Relaxed structures from a DFT study of MoOI adsorbed on Mo(111)

They can include metastable forms and reference structures, such as a clean host or a free molecule. Learned potentials proposed many of the starting structures, and made any amorphous part.

A slab (IMo85O), relaxed in rev-vdW-DF2 with the first 42 atoms held:
87
Lattice="11.7814 0 0 -5.8907 10.203 0 0 0 25" pbc="T T F"
Mo 9.257 0.486 6
Mo 1.683 1.943 6
Mo 5.891 3.401 6
Mo -1.683 4.859 6
Mo 2.525 6.316 6
Mo 6.732 7.774 6
Mo -0.841 9.231 6
Mo 6.732 0.972 6.909
Mo -0.841 2.429 6.909
Mo 3.366 3.887 6.909
Mo 7.574 5.344 6.909
Mo 0 6.802 6.909
Mo 4.208 8.26 6.909
Mo -3.366 9.717 6.909
Mo 0 0 7.818
Mo 4.208 1.458 7.818
Mo 8.415 2.915 7.818
Mo 0.842 4.373 7.818
Mo 5.049 5.83 7.818
Mo -2.525 7.288 7.818
Mo 1.683 8.745 7.818
Mo 9.257 0.486 8.727
Mo 1.683 1.943 8.727
Mo 5.891 3.401 8.727
Mo -1.683 4.859 8.727
Mo 2.525 6.316 8.727
Mo 6.732 7.774 8.727
Mo -0.841 9.231 8.727
Mo 6.732 0.972 9.636
Mo -0.841 2.429 9.636
Mo 3.366 3.887 9.636
Mo 7.574 5.344 9.636
Mo 0 6.802 9.636
Mo 4.208 8.26 9.636
Mo -3.366 9.717 9.636
Mo 0 0 10.545
Mo 4.208 1.458 10.545
Mo 8.415 2.915 10.545
Mo 0.842 4.373 10.545
Mo 5.049 5.83 10.545
Mo -2.525 7.288 10.545
Mo 1.683 8.745 10.545
Mo -1.682 4.849 11.448
Mo 9.255 0.487 11.47
Mo 1.679 1.944 11.471
Mo 5.894 3.403 11.472
Mo 2.524 6.311 11.469
Mo 6.727 7.778 11.463
Mo -0.834 9.235 11.466
Mo 6.726 0.967 12.401
Mo -0.849 2.421 12.367
Mo 3.371 3.884 12.394
Mo 7.568 5.347 12.397
Mo -0.003 6.801 12.397
Mo 4.208 8.258 12.398
Mo -3.37 9.718 12.394
Mo 11.77 -0.001 13.3
Mo 4.204 1.453 13.296
Mo 8.426 2.919 13.309
Mo 0.822 4.363 13.306
Mo 5.059 5.837 13.293
Mo -2.532 7.306 13.264
Mo 1.674 8.724 13.296
Mo 1.684 1.955 14.238
Mo -1.691 4.889 14.191
Mo 9.227 0.479 14.271
Mo 5.893 3.394 14.282
Mo 2.519 6.283 14.272
Mo 6.761 7.791 14.277
Mo -0.871 9.217 14.279
Mo 6.714 0.944 15.023
Mo 3.378 3.877 15.018
Mo 7.565 5.359 15.044
Mo 4.205 8.259 15.018
Mo -3.387 9.748 15.028
Mo -0.839 2.38 15.055
Mo -0.001 6.796 15.051
Mo 4.209 1.461 15.748
Mo 5.044 5.833 15.749
Mo 8.385 2.925 15.805
Mo 0.854 4.375 15.847
Mo 1.688 8.711 15.752
Mo 5.874 10.179 15.789
Mo -2.576 7.332 15.9
Mo -1.68 4.895 16.705
O -2.308 6.467 17.615
I -0.306 2.601 17.859

A slab (IMo85O), relaxed in rev-vdW-DF2 with the first 42 atoms held:
87
Lattice="11.7814 0 0 -5.8907 10.203 0 0 0 25" pbc="T T F"
Mo 9.257 0.486 6
Mo 1.683 1.943 6
Mo 5.891 3.401 6
Mo -1.683 4.859 6
Mo 2.525 6.316 6
Mo 6.732 7.774 6
Mo -0.841 9.231 6
Mo 6.732 0.972 6.909
Mo -0.841 2.429 6.909
Mo 3.366 3.887 6.909
Mo 7.574 5.344 6.909
Mo 0 6.802 6.909
Mo 4.208 8.26 6.909
Mo -3.366 9.717 6.909
Mo 0 0 7.818
Mo 4.208 1.458 7.818
Mo 8.415 2.915 7.818
Mo 0.842 4.373 7.818
Mo 5.049 5.83 7.818
Mo -2.525 7.288 7.818
Mo 1.683 8.745 7.818
Mo 9.257 0.486 8.727
Mo 1.683 1.943 8.727
Mo 5.891 3.401 8.727
Mo -1.683 4.859 8.727
Mo 2.525 6.316 8.727
Mo 6.732 7.774 8.727
Mo -0.841 9.231 8.727
Mo 6.732 0.972 9.636
Mo -0.841 2.429 9.636
Mo 3.366 3.887 9.636
Mo 7.574 5.344 9.636
Mo 0 6.802 9.636
Mo 4.208 8.26 9.636
Mo -3.366 9.717 9.636
Mo 0 0 10.545
Mo 4.208 1.458 10.545
Mo 8.415 2.915 10.545
Mo 0.842 4.373 10.545
Mo 5.049 5.83 10.545
Mo -2.525 7.288 10.545
Mo 1.683 8.745 10.545
Mo 9.259 0.483 11.468
Mo 1.686 1.945 11.464
Mo 5.889 3.401 11.467
Mo -1.679 4.859 11.471
Mo 2.516 6.317 11.474
Mo 6.736 7.778 11.463
Mo -0.837 9.229 11.451
Mo 6.736 0.966 12.366
Mo -0.846 2.427 12.388
Mo 3.357 3.889 12.389
Mo 7.568 5.343 12.391
Mo 0.009 6.794 12.412
Mo 4.21 8.25 12.387
Mo -3.366 9.711 12.395
Mo 0.021 0.01 13.296
Mo 4.212 1.45 13.301
Mo 8.404 2.906 13.289
Mo 0.825 4.374 13.304
Mo 5.04 5.833 13.287
Mo -2.52 7.277 13.299
Mo 1.672 8.743 13.305
Mo 5.858 3.396 14.229
Mo -0.847 9.234 14.214
Mo 9.261 0.467 14.254
Mo 1.692 1.958 14.266
Mo -1.709 4.858 14.265
Mo 2.49 6.336 14.307
Mo 6.698 7.779 14.272
Mo 6.761 1.005 15.044
Mo -0.87 2.432 15.016
Mo 3.357 3.892 15.017
Mo 7.536 5.315 15.014
Mo 4.236 8.26 15.022
Mo -3.366 9.727 15.078
Mo -0.011 6.732 15.151
Mo 5.032 5.83 15.741
Mo 0.016 0.026 15.759
Mo 4.139 1.486 15.841
Mo 8.413 2.91 15.779
Mo 0.84 4.295 15.777
Mo -2.615 7.246 15.793
Mo 1.791 8.759 15.801
Mo -0.688 9.202 16.688
O -0.975 7.29 17.008
I 6.193 1.411 17.856

A slab (IMo85O), relaxed in rev-vdW-DF2 with the first 42 atoms held:
87
Lattice="11.7814 0 0 -5.8907 10.203 0 0 0 25" pbc="T T F"
Mo 9.257 0.486 6
Mo 1.683 1.943 6
Mo 5.891 3.401 6
Mo -1.683 4.859 6
Mo 2.525 6.316 6
Mo 6.732 7.774 6
Mo -0.841 9.231 6
Mo 6.732 0.972 6.909
Mo -0.841 2.429 6.909
Mo 3.366 3.887 6.909
Mo 7.574 5.344 6.909
Mo 0 6.802 6.909
Mo 4.208 8.26 6.909
Mo -3.366 9.717 6.909
Mo 0 0 7.818
Mo 4.208 1.458 7.818
Mo 8.415 2.915 7.818
Mo 0.842 4.373 7.818
Mo 5.049 5.83 7.818
Mo -2.525 7.288 7.818
Mo 1.683 8.745 7.818
Mo 9.257 0.486 8.727
Mo 1.683 1.943 8.727
Mo 5.891 3.401 8.727
Mo -1.683 4.859 8.727
Mo 2.525 6.316 8.727
Mo 6.732 7.774 8.727
Mo -0.841 9.231 8.727
Mo 6.732 0.972 9.636
Mo -0.841 2.429 9.636
Mo 3.366 3.887 9.636
Mo 7.574 5.344 9.636
Mo 0 6.802 9.636
Mo 4.208 8.26 9.636
Mo -3.366 9.717 9.636
Mo 0 0 10.545
Mo 4.208 1.458 10.545
Mo 8.415 2.915 10.545
Mo 0.842 4.373 10.545
Mo 5.049 5.83 10.545
Mo -2.525 7.288 10.545
Mo 1.683 8.745 10.545
Mo 9.253 0.48 11.445
Mo 1.683 1.942 11.464
Mo 5.886 3.403 11.464
Mo -1.676 4.865 11.47
Mo 2.523 6.321 11.468
Mo 6.733 7.77 11.466
Mo -0.838 9.232 11.473
Mo 6.727 0.973 12.398
Mo -0.844 2.429 12.392
Mo 3.362 3.883 12.398
Mo 7.571 5.344 12.398
Mo -0.004 6.799 12.409
Mo 4.211 8.254 12.397
Mo -3.364 9.712 12.394
Mo 4.208 1.462 13.293
Mo 8.412 2.925 13.262
Mo 0.829 4.36 13.293
Mo 5.036 5.827 13.294
Mo -2.534 7.285 13.297
Mo 1.694 8.757 13.313
Mo 5.885 10.2 13.26
Mo 9.264 0.511 14.188
Mo 1.669 1.907 14.257
Mo 5.92 3.411 14.266
Mo -1.716 4.843 14.277
Mo 2.494 6.306 14.276
Mo 6.723 7.793 14.262
Mo -0.855 9.22 14.27
Mo 6.707 0.987 15.036
Mo -0.841 2.42 15.045
Mo 3.35 3.875 15.01
Mo 7.553 5.36 15.021
Mo -0.023 6.783 15.024
Mo -3.368 9.709 15.025
Mo 4.214 8.232 15.052
Mo 4.193 1.456 15.749
Mo 0.84 4.345 15.749
Mo -2.533 7.286 15.746
Mo 5.015 5.818 15.755
Mo 1.73 8.777 15.811
Mo 8.37 2.915 15.92
Mo 5.875 10.17 15.892
Mo 9.275 0.518 16.721
O 8.605 2.116 17.634
I 5.317 9.846 18.586
